Relaxed crystal structures

Co2Mn3O8 (P4332), relaxed in r2SCAN+U:
{"group": "P4_332", "cell": {"a": 8.185}, "sites": [["Co", "8c", 0.0077, 0.0077, 0.0077], ["Mn", "12d", 0.125, 0.3774, 0.8726], ["O", "8c", 0.3844, 0.3844, 0.3844], ["O", "24e", 0.1533, 0.8554, 0.1116]]}

Co3Mn2O8 (Imm2), relaxed in r2SCAN+U:
{"group": "Imm2", "cell": {"a": 5.75, "b": 5.714, "c": 8.042}, "sites": [["Co", "2a", 0, 0, 0], ["Co", "4d", 0, 0.2466, 0.3806], ["Mn", "4c", 0.2443, 0, 0.6247], ["O", "4d", 0, 0.2771, 0.1401], ["O", "4c", 0.2786, 0, 0.8647], ["O", "4d", 0, 0.2191, 0.6166], ["O", "4c", 0.2191, 0, 0.3946]]}

Co2Mn3O9 (P-1), relaxed in r2SCAN+U:
{"group": "P-1", "cell": {"a": 5.228, "b": 6.87, "c": 8.13, "alpha": 110.52, "beta": 73.87, "gamma": 108.21}, "sites": [["Mn", "1a", 0, 0, 0], ["Mn", "1c", 0, 0.5, 0], ["Mn", "2i", 0.3313, 0.3385, 0.2198], ["Mn", "2i", 0.3477, 0.8425, 0.2108], ["Co", "2i", 0.7105, 0.6714, 0.4337], ["Co", "2i", 0.6997, 0.1693, 0.4296], ["O", "2i", 0.7192, 0.9791, 0.2024], ["O", "2i", 0.067, 0.3155, 0.4198], ["O", "2i", 0.6282, 0.3541, 0.0158], ["O", "2i", 0.9815, 0.6904, 0.231], ["O", "2i", 0.3072, 0.0293, 0.4545], ["O", "2i", 0.2693, 0.0408, 0.13], ["O", "2i", 0.5828, 0.366, 0.3643], ["O", "2i", 0.0729, 0.3004, 0.0869], ["O", "2i", 0.411, 0.6528, 0.3216]]}

Co2Mn4O11 (P-1), relaxed in r2SCAN+U:
{"group": "P-1", "cell": {"a": 5.221, "b": 6.864, "c": 9.883, "alpha": 99.6, "beta": 67.22, "gamma": 107.97}, "sites": [["Mn", "2i", 0.1371, 0.138, 0.0903], ["Mn", "2i", 0.1408, 0.6407, 0.0893], ["Mn", "2i", 0.4138, 0.4165, 0.2681], ["Mn", "2i", 0.4268, 0.9238, 0.2647], ["Co", "2i", 0.7285, 0.6885, 0.446], ["Co", "2i", 0.7197, 0.1897, 0.4428], ["O", "2i", 0.8009, 0.0679, 0.2545], ["O", "2i", 0.0908, 0.3393, 0.4331], ["O", "2i", 0.7697, 0.4866, 0.103], ["O", "2i", 0.0567, 0.7646, 0.2794], ["O", "2i", 0.3174, 0.0427, 0.4642], ["O", "2i", 0.3704, 0.1437, 0.1966], ["O", "2i", 0.6225, 0.4035, 0.3886], ["O", "2i", 0.1992, 0.4163, 0.1561], ["O", "2i", 0.4624, 0.7034, 0.3536], ["O", "2i", 0.5156, 0.7955, 0.0794], ["O", "2i", 0.0806, 0.8619, 0.0228]]}

Co2Mn4O11 (P-1), relaxed in r2SCAN:
{"group": "P-1", "cell": {"a": 5.195, "b": 6.84, "c": 9.841, "alpha": 99.84, "beta": 67.31, "gamma": 108.03}, "sites": [["Mn", "2i", 0.1359, 0.1364, 0.0902], ["Mn", "2i", 0.1397, 0.639, 0.0906], ["Mn", "2i", 0.4133, 0.4165, 0.2681], ["Mn", "2i", 0.4261, 0.9247, 0.2646], ["Co", "2i", 0.7271, 0.6884, 0.4461], ["Co", "2i", 0.7214, 0.1894, 0.4428], ["O", "2i", 0.8002, 0.068, 0.255], ["O", "2i", 0.0904, 0.3383, 0.4336], ["O", "2i", 0.7683, 0.4867, 0.1036], ["O", "2i", 0.0539, 0.7644, 0.2802], ["O", "2i", 0.3165, 0.0441, 0.4659], ["O", "2i", 0.3691, 0.1425, 0.1969], ["O", "2i", 0.6255, 0.404, 0.3898], ["O", "2i", 0.198, 0.4164, 0.1569], ["O", "2i", 0.46, 0.7025, 0.3543], ["O", "2i", 0.5146, 0.7946, 0.0795], ["O", "2i", 0.0801, 0.861, 0.0227]]}

Co2Mn4O11 (P-1), relaxed in r2SCAN+U:
{"group": "P-1", "cell": {"a": 8.419, "b": 6.852, "c": 6.493, "alpha": 64.57, "beta": 97.51, "gamma": 72.92}, "sites": [["Mn", "2i", 0.8134, 0.2347, 0.0863], ["Mn", "2i", 0.8208, 0.7403, 0.0798], ["Mn", "2i", 0.4639, 0.6904, 0.2737], ["Mn", "2i", 0.4615, 0.1925, 0.2677], ["Co", "2i", 0.1136, 0.1294, 0.4475], ["Co", "2i", 0.1101, 0.6344, 0.439], ["O", "2i", 0.6987, 0.1371, 0.3143], ["O", "2i", 0.0564, 0.6823, 0.1292], ["O", "2i", 0.3484, 0.578, 0.4963], ["O", "2i", 0.5877, 0.7709, 0.0423], ["O", "2i", 0.2257, 0.2334, 0.2159], ["O", "2i", 0.8666, 0.6836, 0.4056], ["O", "2i", 0.0163, 0.9666, 0.3294], ["O", "2i", 0.3921, 0.525, 0.1345], ["O", "2i", 0.5219, 0.8653, 0.4154], ["O", "2i", 0.89, 0.3941, 0.2452], ["O", "2i", 0.2504, 0.9332, 0.0499]]}

Co2Mn4O11 (C2/c), relaxed in r2SCAN+U:
{"group": "C2/c", "cell": {"a": 26.151, "b": 4.576, "c": 5.151, "beta": 97.39}, "sites": [["Mn", "8f", 0.2958, 0.2469, 0.686], ["Mn", "8f", 0.3863, 0.2579, 0.0552], ["Co", "8f", 0.4738, 0.2536, 0.4377], ["O", "8f", 0.3205, 0.5798, 0.5096], ["O", "8f", 0.4088, 0.5859, 0.886], ["O", "4e", 0.5, 0.5576, 0.25], ["O", "8f", 0.2701, 0.9233, 0.8629], ["O", "8f", 0.3618, 0.9203, 0.233], ["O", "8f", 0.4565, 0.9032, 0.5956]]}
